Relaxed structures from a DFT study of one Bi atom on free-standing monolayer 1H-MoTe2 with one Mo vacancy

They can include metastable forms and reference structures, such as a clean host or a free molecule. Learned potentials proposed many of the starting structures, and made any amorphous part.

A slab (BiMo20Te42, net moment 1 μB), relaxed in r2SCAN+rVV10:
63
Lattice="15.928 3.0653 0 -10.6187 12.2614 0 0 0 18" pbc="T T F"
Te -0.016 2.346 6.242
Te -1.821 5.237 6.433
Te 1.813 5.23 6.442
Te 3.561 1.98 6.5
Te 7.067 2.038 6.54
Te 12.348 5.048 6.519
Te 5.3 5.125 6.566
Te 8.833 5.119 6.563
Te -3.571 8.228 6.581
Te 0.007 8.227 6.563
Te 3.573 8.247 6.594
Te 7.058 8.216 6.622
Te 10.616 8.192 6.573
Te -5.305 11.23 6.594
Te -1.735 11.262 6.58
Te 1.829 11.299 6.647
Te 0 14.293 6.593
Te 5.314 11.304 6.719
Te 8.808 11.281 6.658
Te -8.983 11.296 6.935
Te 3.713 14.395 6.965
Mo -1.872 3.219 8.188
Mo 1.857 3.191 8.178
Mo 5.278 3.047 8.332
Mo 8.803 3.061 8.349
Mo -0.006 6.109 8.284
Mo 10.632 6.122 8.345
Mo -3.522 6.175 8.349
Mo 3.52 6.178 8.346
Mo 12.295 3.063 8.444
Mo 7.072 6.135 8.368
Mo -5.313 9.216 8.428
Mo -1.78 9.217 8.365
Mo 1.777 9.204 8.388
Mo 8.869 9.191 8.398
Mo -6.993 12.264 8.432
Mo -3.513 12.273 8.362
Mo 0.013 12.27 8.419
Mo 5.3 9.23 8.462
Mo 3.532 12.19 8.572
Mo 7.094 12.177 8.571
Te -0.012 1.559 9.161
Te 3.461 2.097 10.118
Te 7.033 2.062 10.149
Te -1.739 5.093 10.108
Te 1.734 5.083 10.091
Te 5.284 5.102 10.13
Te 8.855 5.112 10.141
Te 12.449 5.162 10.123
Te -0.017 8.127 10.124
Te 10.494 2.058 10.209
Te 7.098 8.147 10.193
Te -3.512 8.175 10.184
Te 3.515 8.152 10.204
Te 10.668 8.153 10.152
Te -1.772 11.236 10.182
Te -5.209 11.263 10.217
Te -6.99 8.081 10.272
Te 1.689 11.151 10.269
Te 5.312 11.198 10.357
Te -8.442 11.058 10.535
Te 3.124 14.128 10.552
Bi -0.001 0.286 11.758

A slab (BiMo20Te42, net moment 1 μB), relaxed in r2SCAN+rVV10:
63
Lattice="15.928 3.0653 0 -10.6187 12.2614 0 0 0 18" pbc="T T F"
Te -1.748 5.078 5.945
Te 1.779 5.173 5.884
Te -5.241 11.198 5.891
Te 3.557 2.048 5.989
Te 7.073 2.026 5.964
Te 5.312 5.129 5.967
Te 8.847 5.098 5.988
Te 12.392 5.059 5.99
Te -3.539 8.145 5.985
Te -0.01 8.146 5.976
Te -7.071 8.194 5.951
Te 3.548 8.194 5.981
Te 7.087 8.198 5.978
Te 10.626 8.156 5.98
Te -1.761 11.224 5.996
Te 1.73 11.206 5.964
Te 5.284 11.275 5.988
Te -0.043 14.27 5.966
Te 0.089 1.947 6.123
Te -8.87 11.354 6.123
Te 3.504 14.284 6.195
Mo 1.829 3.258 7.747
Mo 8.822 3.032 7.773
Mo 12.226 3.041 7.818
Mo -1.793 3.088 7.77
Mo 5.335 3.086 7.758
Mo -3.515 6.093 7.77
Mo 0.02 6.084 7.762
Mo 3.518 6.135 7.763
Mo 7.074 6.149 7.768
Mo 10.627 6.115 7.779
Mo -5.316 9.216 7.767
Mo -1.772 9.17 7.775
Mo 1.748 9.175 7.773
Mo 5.319 9.222 7.777
Mo 8.867 9.22 7.77
Mo 3.445 12.13 7.815
Mo -6.873 12.211 7.752
Mo -3.555 12.237 7.773
Mo 7.104 12.222 7.77
Mo 0.008 12.253 7.8
Te 0.089 1.921 9.359
Te -8.899 11.369 9.361
Te 3.546 2.047 9.512
Te 7.052 2.03 9.571
Te -1.742 5.084 9.588
Te 5.306 5.122 9.558
Te 8.835 5.104 9.56
Te 12.394 5.095 9.587
Te 1.776 5.155 9.629
Te -3.545 8.144 9.556
Te -0.013 8.13 9.562
Te -7.066 8.195 9.587
Te 3.548 8.176 9.562
Te 7.091 8.191 9.564
Te 10.624 8.166 9.565
Te -5.263 11.202 9.637
Te -1.784 11.212 9.571
Te 1.713 11.169 9.627
Te 5.312 11.257 9.587
Te -0.086 14.272 9.628
Te 3.469 14.262 9.575
Bi 2.258 13.558 12.116

A slab (BiMo20Te42, net moment 1 μB), relaxed in r2SCAN+rVV10:
63
Lattice="15.928 3.0653 0 -10.6187 12.2614 0 0 0 18" pbc="T T F"
Te -1.825 5.183 5.891
Te 1.729 11.267 5.945
Te -0.118 14.275 5.884
Te 3.465 1.997 5.987
Te 7.001 2.034 5.981
Te 1.691 5.099 5.95
Te 5.227 5.097 5.978
Te 8.773 5.094 5.967
Te 12.318 5.115 5.989
Te -3.587 8.183 5.996
Te -0.032 8.182 5.985
Te 3.494 8.183 5.98
Te 7.033 8.171 5.988
Te 10.58 8.171 5.964
Te -5.317 11.215 5.964
Te -1.797 11.238 5.976
Te 8.844 11.214 5.966
Te 5.293 11.261 5.99
Te -0.145 1.961 6.123
Te 3.521 14.423 6.122
Te -8.87 11.213 6.195
Mo 12.135 3.013 7.746
Mo 8.799 3.038 7.763
Mo 1.735 3.1 7.769
Mo 5.225 3.055 7.777
Mo -1.886 3.263 7.752
Mo -3.568 6.123 7.773
Mo -0.071 6.108 7.767
Mo 3.453 6.127 7.77
Mo 7.009 6.11 7.768
Mo 10.531 6.136 7.758
Mo -5.363 9.201 7.8
Mo -1.803 9.201 7.775
Mo 1.733 9.229 7.77
Mo 5.262 9.205 7.779
Mo 8.834 9.183 7.773
Mo 7.124 12.127 7.818
Mo -6.975 12.238 7.815
Mo -3.567 12.246 7.773
Mo 3.475 12.224 7.769
Mo -0.027 12.295 7.762
Te -0.144 1.929 9.36
Te 3.544 14.437 9.36
Te 12.326 5.106 9.512
Te 3.466 2.031 9.587
Te 7.016 2.044 9.562
Te 1.688 5.103 9.587
Te 5.232 5.104 9.564
Te 8.782 5.093 9.558
Te -1.817 5.161 9.637
Te -3.565 8.169 9.571
Te -0.028 8.178 9.556
Te 3.487 8.176 9.565
Te 7.033 8.159 9.56
Te 10.587 8.151 9.571
Te -8.833 11.194 9.576
Te -5.277 11.219 9.627
Te -1.781 11.243 9.563
Te 5.261 11.245 9.587
Te 8.863 11.175 9.628
Te 1.721 11.27 9.588
Te -0.1 14.281 9.629
Bi -7.62 10.495 12.116

A slab (BiMo20Te42, net moment 1 μB), relaxed in r2SCAN+rVV10:
63
Lattice="15.928 3.0653 0 -10.6187 12.2614 0 0 0 18" pbc="T T F"
Te 7.033 2.042 6.472
Te 10.606 2.04 6.484
Te -1.772 5.109 6.49
Te 1.767 5.118 6.493
Te 5.297 5.099 6.476
Te 8.859 5.103 6.483
Te 10.637 8.142 6.47
Te -3.56 8.194 6.474
Te -0.007 8.155 6.472
Te 3.56 8.207 6.471
Te 7.075 8.18 6.479
Te -5.311 11.243 6.481
Te -1.744 11.248 6.474
Te 1.784 11.246 6.497
Te 8.844 11.237 6.502
Te 5.317 11.29 6.535
Te 3.48 2.026 6.558
Te 12.433 5.077 6.561
Te -8.918 11.286 6.842
Te 3.611 14.351 6.848
Te -0.006 1.911 6.888
Mo 8.804 3.045 8.265
Mo 5.28 3.069 8.297
Mo -0.008 6.134 8.302
Mo 7.072 6.127 8.264
Mo 10.628 6.118 8.298
Mo -3.551 6.158 8.267
Mo 3.551 6.175 8.265
Mo -5.315 9.211 8.298
Mo -1.77 9.198 8.26
Mo 1.755 9.177 8.265
Mo 5.322 9.225 8.295
Mo 8.878 9.16 8.265
Mo -3.517 12.253 8.266
Mo 0.012 12.264 8.299
Mo 12.227 3.048 8.388
Mo -1.834 3.198 8.393
Mo 1.82 3.202 8.392
Mo 3.503 12.141 8.387
Mo 7.125 12.146 8.385
Mo -6.927 12.259 8.387
Te 7.048 2.04 10.07
Te 10.453 2.016 10.142
Te 5.309 5.127 10.067
Te 8.828 5.1 10.06
Te -1.828 5.254 10.146
Te 1.825 5.263 10.138
Te -3.533 8.191 10.069
Te -0.018 8.183 10.073
Te 3.552 8.197 10.07
Te 7.091 8.156 10.062
Te 10.631 8.156 10.075
Te 1.692 11.129 10.131
Te 8.936 11.12 10.123
Te -5.161 11.221 10.145
Te -1.761 11.225 10.07
Te 3.552 2.064 10.153
Te 12.361 5.116 10.152
Te 5.318 11.206 10.169
Te -0.004 2.587 10.385
Te -8.388 10.977 10.363
Te 3.076 14.04 10.364
Bi -0.001 0.003 11.53

A slab (BiMo20Te42, net moment 1 μB), relaxed in r2SCAN+rVV10:
63
Lattice="15.928 3.0653 0 -10.6187 12.2614 0 0 0 18" pbc="T T F"
Te -1.796 5.229 7.139
Te -0.135 14.262 7.14
Te 7.035 2.038 7.203
Te 3.52 2.051 7.223
Te -0.005 2.362 7.165
Te 5.304 5.125 7.207
Te 8.846 5.093 7.213
Te 1.799 5.232 7.173
Te -6.997 8.085 7.166
Te 10.65 8.135 7.19
Te -3.539 8.183 7.205
Te -0.012 8.181 7.193
Te 3.555 8.215 7.193
Te 7.098 8.169 7.219
Te -8.599 11.095 7.181
Te -5.216 11.215 7.158
Te -1.769 11.225 7.198
Te 1.695 11.169 7.167
Te 5.32 11.25 7.222
Te 3.265 14.147 7.17
Te 12.421 5.076 7.251
Bi -0.007 0.011 8.999
Mo 8.805 3.03 9.001
Mo 12.164 2.96 9
Mo 5.288 3.077 9
Mo -1.8 3.299 8.999
Mo 1.815 3.253 8.999
Mo -3.538 6.145 9
Mo 7.081 6.121 9.001
Mo 10.625 6.116 9.001
Mo -0.021 6.158 9
Mo 3.549 6.203 9
Mo -5.304 9.198 9
Mo -1.767 9.195 9.001
Mo 1.744 9.176 9
Mo 5.317 9.208 9
Mo 8.918 9.158 9
Mo 3.419 12.121 8.999
Mo 7.214 12.128 8.998
Mo -6.902 12.224 8.999
Mo -3.519 12.242 9
Mo -0.021 12.258 9
Te 12.422 5.076 10.749
Te 7.035 2.038 10.798
Te 3.519 2.051 10.775
Te -0.004 2.363 10.833
Te 5.304 5.125 10.794
Te 8.846 5.093 10.789
Te 1.799 5.232 10.826
Te -6.998 8.086 10.833
Te 10.65 8.135 10.811
Te -3.539 8.183 10.795
Te -0.012 8.181 10.808
Te 3.556 8.215 10.808
Te 7.098 8.17 10.782
Te -8.598 11.095 10.816
Te -5.217 11.216 10.841
Te -1.769 11.225 10.803
Te 1.695 11.169 10.833
Te 5.321 11.251 10.777
Te 3.264 14.147 10.829
Te -1.796 5.229 10.861
Te -0.134 14.261 10.86

A slab (Mo20Te42, net moment 2 μB), relaxed in r2SCAN+rVV10:
62
Lattice="15.928 3.0653 0 -10.6187 12.2614 0 0 0 18" pbc="T T F"
Te 7.081 2.042 7.206
Te 3.552 2.055 7.186
Te -1.764 5.14 7.172
Te 1.773 5.143 7.182
Te 5.317 5.116 7.208
Te 8.868 5.102 7.206
Te 12.433 5.086 7.222
Te -3.557 8.182 7.21
Te -0.012 8.174 7.204
Te 3.541 8.184 7.204
Te 7.092 8.171 7.207
Te 10.631 8.167 7.206
Te -5.328 11.243 7.19
Te -1.782 11.236 7.207
Te 1.738 11.218 7.176
Te 5.305 11.226 7.186
Te 8.839 11.247 7.191
Te -0.021 14.278 7.174
Te 0.033 2.044 7.284
Te -8.942 11.292 7.275
Te 3.546 14.27 7.284
Mo 12.322 3.009 9
Mo -1.749 3.149 8.999
Mo 1.849 3.139 8.999
Mo 5.312 3.066 9
Mo 8.861 3.051 9.001
Mo -3.529 6.131 9
Mo -0.006 6.126 9
Mo 3.539 6.148 9
Mo 7.095 6.125 9.001
Mo 10.641 6.119 9.001
Mo -5.338 9.21 9
Mo -1.779 9.195 9.001
Mo 1.755 9.194 9
Mo 5.319 9.199 9
Mo 8.862 9.201 9
Mo 3.508 12.15 8.999
Mo 7.064 12.221 8.998
Mo -7.054 12.297 8.999
Mo -3.552 12.258 9
Mo 0.001 12.262 9
Te 0.033 2.045 10.715
Te -8.941 11.292 10.721
Te 3.545 14.269 10.715
Te 7.081 2.041 10.795
Te 3.552 2.055 10.812
Te -1.764 5.14 10.828
Te 1.773 5.143 10.817
Te 5.316 5.116 10.793
Te 8.869 5.102 10.795
Te 12.434 5.085 10.778
Te -3.557 8.182 10.791
Te -0.011 8.174 10.797
Te 3.541 8.184 10.796
Te 7.092 8.171 10.794
Te 10.63 8.167 10.794
Te -5.328 11.243 10.809
Te -1.782 11.236 10.794
Te 1.739 11.218 10.824
Te 5.305 11.227 10.812
Te 8.838 11.248 10.807
Te -0.02 14.278 10.826
